Relaxed crystal structures

Cs2Te4O9 (P1), relaxed in r2SCAN:
{"group": "P1", "cell": {"a": 6.98, "b": 7.66, "c": 6.884, "alpha": 60.27, "beta": 72.48, "gamma": 78.09}, "sites": [["Cs", "1a", 0.375, 0.375, 0.375], ["Cs", "1a", 0.5088, 0.6943, 0.6592], ["Te", "1a", -0.0111, 0.861, 0.0551], ["Te", "1a", 0.4772, 0.0434, 1.0052], ["Te", "1a", 0.9746, 0.4123, 0.9855], ["Te", "1a", 0.9451, 0.0328, 0.4916], ["O", "1a", 0.3168, 0.8791, 0.9918], ["O", "1a", 0.0698, 0.6735, -0.0791], ["O", "1a", 0.6718, 0.0551, 0.5945], ["O", "1a", 0.909, 1.113, 0.1554], ["O", "1a", -0.0037, 0.0786, 0.7541], ["O", "1a", 0.2288, 0.358, 0.8422], ["O", "1a", 0.687, 0.8265, 0.1118], ["O", "1a", 0.9859, 0.3244, 0.3058], ["O", "1a", 0.3459, 1.0215, 0.2923]]}

Cs2Te4O9 (R3m), relaxed in r2SCAN:
{"group": "R3m", "cell": {"a": 7.061, "c": 20.675}, "sites": [["Cs", "3a", 0, 0, 0.375], ["Cs", "3a", 0, 0, 0.6401], ["Te", "3a", 0, 0, 0.9939], ["Te", "9b", 0.8289, 0.1711, 0.1715], ["O", "9b", 0.1402, 0.8598, 0.1892], ["O", "9b", 0.8371, 0.1629, 0.0826], ["O", "9b", 0.137, 0.863, 0.9489]]}

CsWO2(AsO4) (Fddd), relaxed in r2SCAN:
{"group": "Fddd", "origin": 1, "cell": {"a": 13.093, "b": 16.455, "c": 11.164}, "sites": [["Cs", "16g", 0, 0, 0.3176], ["W", "16e", 0.2184, 0, 0], ["As", "16f", 0, 0.1282, 0], ["O", "32h", 0.0903, 0.0743, 0.9315], ["O", "32h", 0.19, 0.0574, 0.1522], ["O", "32h", 0.303, 0.0703, 0.9431]]}

CsVWO6 (Fddd), relaxed in r2SCAN:
{"group": "Fddd", "origin": 1, "cell": {"a": 13.064, "b": 16.618, "c": 11.606}, "sites": [["Cs", "16g", 0, 0, 0.3087], ["W", "16e", 0.2225, 0, 0], ["V", "16f", 0, 0.1316, 0], ["O", "32h", 0.0923, 0.0745, 0.9424], ["O", "32h", 0.1953, 0.056, 0.1456], ["O", "32h", 0.3066, 0.0705, 0.945]]}

CsMoO2(AsO4) (Fddd), relaxed in PBE0:
{"group": "Fddd", "origin": 1, "cell": {"a": 13.12, "b": 16.517, "c": 11.229}, "sites": [["Cs", "16g", 0, 0, 0.309], ["Mo", "16e", 0.2187, 0, 0], ["As", "16f", 0, 0.129, 0], ["O", "32h", 0.0905, 0.0754, 0.933], ["O", "32h", 0.1915, 0.0572, 0.1518], ["O", "32h", 0.3007, 0.0686, 0.9437]]}

CsWO2(AsO4) (Fddd), relaxed in PBE0:
{"group": "Fddd", "origin": 1, "cell": {"a": 13.162, "b": 16.444, "c": 11.242}, "sites": [["Cs", "16g", 0, 0, 0.3161], ["W", "16e", 0.2178, 0, 0], ["As", "16f", 0, 0.1288, 0], ["O", "32h", 0.0905, 0.0747, 0.9343], ["O", "32h", 0.1916, 0.0575, 0.1518], ["O", "32h", 0.3013, 0.0698, 0.9432]]}

CsWO2(AsO4) (P4122), relaxed in r2SCAN:
{"group": "P4_122", "cell": {"a": 7.025, "c": 9.93}, "sites": [["Cs", "4c", 0.2471, 0.2471, 0.375], ["W", "4a", 0, 0.263, 0], ["As", "4b", 0.5, 0.2663, 0], ["O", "4c", 0.5509, 0.5509, 0.375], ["O", "4c", 0.9368, 0.9368, 0.375], ["O", "8d", 0.0728, 0.4429, 0.8699], ["O", "8d", 0.2568, 0.2588, 0.0625]]}

CsWO2(AsO4) (P3), relaxed in r2SCAN:
{"group": "P3", "cell": {"a": 5.072, "c": 6.764}, "sites": [["Cs", "1a", 0, 0, 0], ["As", "1b", "1/3", "2/3", 0.4796], ["W", "1c", "2/3", "1/3", 0.5064], ["O", "3d", 0.0154, 0.3978, 0.6472], ["O", "3d", 0.597, 0.993, 0.3342]]}
